Relaxed crystal structures

Ca2LaTaO6 (P21), relaxed in r2SCAN:
{"group": "P2_1", "cell": {"a": 5.667, "b": 5.89, "c": 8.172, "beta": 90.17}, "sites": [["Ca", "2a", 0.7488, 0, 0.7393], ["Ca", "2a", 0.7388, 0.4499, 0.5071], ["La", "2a", 0.7652, 0.5527, -0.0026], ["Ta", "2a", 0.7492, 0, 0.2599], ["O", "2a", 0.6432, 0.9586, 0.0182], ["O", "2a", 0.8708, 0.0638, 0.477], ["O", "2a", 0.9675, 0.3141, 0.8053], ["O", "2a", 0.5404, 0.672, 0.7021], ["O", "2a", 0.0666, 0.775, 0.8206], ["O", "2a", 0.4141, 0.2141, 0.6832]]}

Ca2Ta2O7 (Imma), relaxed in r2SCAN:
{"group": "Imma", "cell": {"a": 7.338, "b": 10.374, "c": 7.489}, "sites": [["Ca", "4d", 0.25, 0.25, 0.75], ["Ca", "4a", 0, 0, 0], ["Ta", "4c", 0.25, 0.25, 0.25], ["Ta", "4b", 0, 0, 0.5], ["O", "4e", 0, 0.25, 0.1603], ["O", "8h", 0, 0.4052, 0.7309], ["O", "16j", 0.202, 0.3824, 0.4318]]}

Ca3HfSi2O9 (P21/c), relaxed in r2SCAN:
{"group": "P2_1/c", "cell": {"a": 7.294, "b": 10.375, "c": 10.88, "beta": 109.27}, "sites": [["Ca", "4e", 0.528, 0.0988, 0.8081], ["Ca", "4e", 0.0332, 0.0956, 0.8195], ["Ca", "4e", 0.3415, 0.1197, 0.4323], ["Hf", "4e", 0.8478, 0.1137, 0.4353], ["Si", "4e", 0.2291, 0.1878, 0.1351], ["Si", "4e", 0.6613, 0.1753, 0.1242], ["O", "4e", 0.7902, 0.2632, 0.7643], ["O", "4e", 0.2464, 0.2326, 0.7662], ["O", "4e", 0.2066, 0.0365, 0.1568], ["O", "4e", 0.0785, 0.2464, 1.0015], ["O", "4e", 0.4375, 0.2196, 0.1102], ["O", "4e", 0.6853, 0.2464, 0.9977], ["O", "4e", 0.6851, 0.023, 0.1223], ["O", "4e", 0.0495, 0.9919, 0.3934], ["O", "4e", 0.6006, 0.0134, 0.3868]]}

Ca2BiTaO6 (P21), relaxed in r2SCAN:
{"group": "P2_1", "cell": {"a": 5.594, "b": 5.941, "c": 8.131, "beta": 90.74}, "sites": [["Ca", "2a", 0.7506, 0, 0.7471], ["Ca", "2a", 0.7365, 0.4439, 0.5052], ["Bi", "2a", 0.763, 0.5379, 0.9951], ["Ta", "2a", 0.7416, 0.001, 0.2651], ["O", "2a", 0.62, 0.957, 0.0216], ["O", "2a", 0.8734, 0.0642, 0.4804], ["O", "2a", 0.9457, 0.3411, 0.7998], ["O", "2a", 0.5387, 0.6799, 0.6901], ["O", "2a", 0.0953, 0.795, 0.8201], ["O", "2a", 0.4146, 0.2225, 0.6785]]}

Ca3LaHfTaO9 (P21/c), relaxed in r2SCAN:
{"group": "P2_1/c", "cell": {"a": 9.973, "b": 5.614, "c": 17.551, "beta": 125.25}, "sites": [["Ca", "2a", 0, 0, 0], ["Ca", "2d", 0.5, 0, 0.5], ["Ca", "4e", 0.2627, 0.013, 0.2749], ["La", "4e", 0.2579, 0.01, 0.603], ["Ca", "4e", 0.2374, 0.0169, 0.9273], ["Hf", "4e", 0.5073, -0.0047, 0.1634], ["Ta", "4e", 0.0018, -0.0111, 0.3322], ["O", "4e", 0.2674, 0.8939, 0.0692], ["O", "4e", 0.2246, 0.8864, 0.394], ["O", "4e", 0.2391, 0.8948, 0.7349], ["O", "4e", 0.0669, 0.2183, 0.1299], ["O", "4e", 0.0554, 0.1726, 0.4423], ["O", "4e", 0.047, 0.2101, 0.7811], ["O", "4e", 0.4534, 0.1997, 0.2515], ["O", "4e", 0.4572, 0.1901, 0.5958], ["O", "4e", 0.4156, 0.182, 0.902]]}

Ca2LaTaO6 (P-1), relaxed in r2SCAN:
{"group": "P-1", "cell": {"a": 5.661, "b": 5.895, "c": 8.193, "alpha": 90.31, "beta": 90.05, "gamma": 90.24}, "sites": [["Ca", "1a", 0, 0, 0], ["Ca", "1h", 0.5, 0.5, 0.5], ["Ta", "1b", 0, 0, 0.5], ["Ta", "1e", 0.5, 0.5, 0], ["La", "2i", 0.0133, 0.5553, 0.2465], ["Ca", "2i", 0.4861, 0.0482, 0.2571], ["O", "2i", 0.8819, 0.9545, 0.2715], ["O", "2i", 0.6055, 0.4402, 0.2289], ["O", "2i", 0.2048, 0.3263, 0.0418], ["O", "2i", 0.2794, 0.8163, 0.4405], ["O", "2i", 0.325, 0.7767, 0.0743], ["O", "2i", 0.1724, 0.2846, 0.4378]]}

Ca2SmTaO6 (P21), relaxed in r2SCAN:
{"group": "P2_1", "cell": {"a": 5.577, "b": 5.859, "c": 8.115, "beta": 90.43}, "sites": [["Ca", "2a", 0.7486, 0, 0.7426], ["Ca", "2a", 0.7429, 0.448, 0.5077], ["Sm", "2a", 0.7706, 0.5603, 0.9944], ["Ta", "2a", 0.7416, 0.9971, 0.2536], ["O", "2a", 0.624, 0.9424, 0.0151], ["O", "2a", 0.864, 0.0634, 0.4739], ["O", "2a", 0.9707, 0.3126, 0.8156], ["O", "2a", 0.5588, 0.6593, 0.7115], ["O", "2a", 0.0764, 0.7757, 0.829], ["O", "2a", 0.4104, 0.2068, 0.6822]]}

Ca4LaBiTa2O12 (P1), relaxed in r2SCAN:
{"group": "P1", "cell": {"a": 5.627, "b": 5.929, "c": 8.156, "alpha": 90.35, "beta": 90.41, "gamma": 90.62}, "sites": [["Ca", "1a", 0.75, 0, 0.743], ["Ca", "1a", 0.254, 0.4828, 0.2566], ["Ca", "1a", 0.7456, 0.4443, 0.5123], ["Ca", "1a", 0.2645, 0.9333, 0.5014], ["La", "1a", 0.766, 0.5473, 0.996], ["Bi", "1a", 0.2357, 0.0204, 0.0059], ["Ta", "1a", 0.7462, -0.0057, 0.2633], ["Ta", "1a", 0.2572, 0.4878, 0.7381], ["O", "1a", 0.6235, 0.941, 0.017], ["O", "1a", 0.3538, 0.463, 0.976], ["O", "1a", 0.8745, 0.0492, 0.4775], ["O", "1a", 0.1344, 0.5611, 0.5187], ["O", "1a", 0.9481, 0.3339, 0.7852], ["O", "1a", 0.0435, 0.8093, 0.1852], ["O", "1a", 0.5393, 0.6758, 0.6954], ["O", "1a", 0.4595, 0.1568, 0.3047], ["O", "1a", 0.0786, 0.787, 0.8196], ["O", "1a", 0.9207, 0.2661, 0.1782], ["O", "1a", 0.4205, 0.2171, 0.6757], ["O", "1a", 0.5995, 0.6985, 0.3092]]}

Ca4LaBiTa2O12 (P21), relaxed in r2SCAN:
{"group": "P2_1", "cell": {"a": 5.633, "b": 5.916, "c": 16.293, "beta": 90.46}, "sites": [["Ca", "2a", 0.748, -0.0009, 0.8696], ["Ca", "2a", 0.7349, 0.446, 0.7536], ["Ca", "2a", 0.7507, 0, 0.3734], ["Ca", "2a", 0.7406, 0.4462, 0.2528], ["La", "2a", 0.764, 0.5537, 0.9988], ["Bi", "2a", 0.7648, 0.5368, 0.4974], ["Ta", "2a", 0.7516, -0.0011, 0.1306], ["Ta", "2a", 0.7389, 0.0016, 0.6319], ["O", "2a", 0.6458, 0.9583, 0.0088], ["O", "2a", 0.8707, 0.0605, 0.2405], ["O", "2a", 0.9624, 0.3163, 0.9017], ["O", "2a", 0.54, 0.6704, 0.8514], ["O", "2a", 0.0671, 0.7751, 0.9091], ["O", "2a", 0.4118, 0.2126, 0.8433], ["O", "2a", 0.6183, 0.9573, 0.5112], ["O", "2a", 0.8742, 0.0669, 0.7382], ["O", "2a", 0.9492, 0.3391, 0.4007], ["O", "2a", 0.5377, 0.6816, 0.3442], ["O", "2a", 0.0948, 0.7952, 0.4111], ["O", "2a", 0.4165, 0.2235, 0.3376]]}

Ca4LaBiTa2O12 (P21), relaxed in r2SCAN:
{"group": "P2_1", "cell": {"a": 11.27, "b": 5.913, "c": 8.157, "beta": 90.24}, "sites": [["Ca", "2a", 0.3791, 0, 0.7449], ["Ca", "2a", 0.8723, -0.0047, 0.7405], ["Ca", "2a", 0.3735, 0.45, 0.5125], ["Ca", "2a", 0.863, 0.4417, 0.4983], ["La", "2a", 0.8813, 0.5465, 0.9976], ["Bi", "2a", 0.3812, 0.5331, 0.997], ["Ta", "2a", 0.3696, 0.0006, 0.2596], ["Ta", "2a", 0.8753, -0.0035, 0.2659], ["O", "2a", 0.3255, 0.9706, 0.021], ["O", "2a", 0.8082, 0.9498, 0.0181], ["O", "2a", 0.4327, 0.0692, 0.4773], ["O", "2a", 0.9398, 0.0541, 0.479], ["O", "2a", 0.4697, 0.3472, 0.794], ["O", "2a", 0.9892, 0.3027, 0.8137], ["O", "2a", 0.2612, 0.6895, 0.6914], ["O", "2a", 0.7784, 0.6594, 0.7019], ["O", "2a", 0.031, 0.7638, 0.8258], ["O", "2a", 0.5536, 0.8079, 0.8096], ["O", "2a", 0.2109, 0.2194, 0.6809], ["O", "2a", 0.7065, 0.2179, 0.6797]]}

Ca4LaBiTa2O12 (R3), relaxed in r2SCAN:
{"group": "R3", "cell": {"a": 5.767, "c": 29.14}, "sites": [["Ca", "3a", 0, 0, 0.25], ["Ca", "3a", 0, 0, 0.7504], ["Ca", "3a", 0, 0, 0.3902], ["Ca", "3a", 0, 0, 0.8876], ["La", "3a", 0, 0, 0.1333], ["Bi", "3a", 0, 0, 0.6394], ["Ta", "3a", 0, 0, -0.0026], ["Ta", "3a", 0, 0, 0.4994], ["O", "9b", 0.9468, 0.6822, 0.0315], ["O", "9b", 0.9429, 0.677, 0.5305], ["O", "9b", 0.3841, 0.075, 0.2858], ["O", "9b", 0.3793, 0.0857, 0.7862]]}
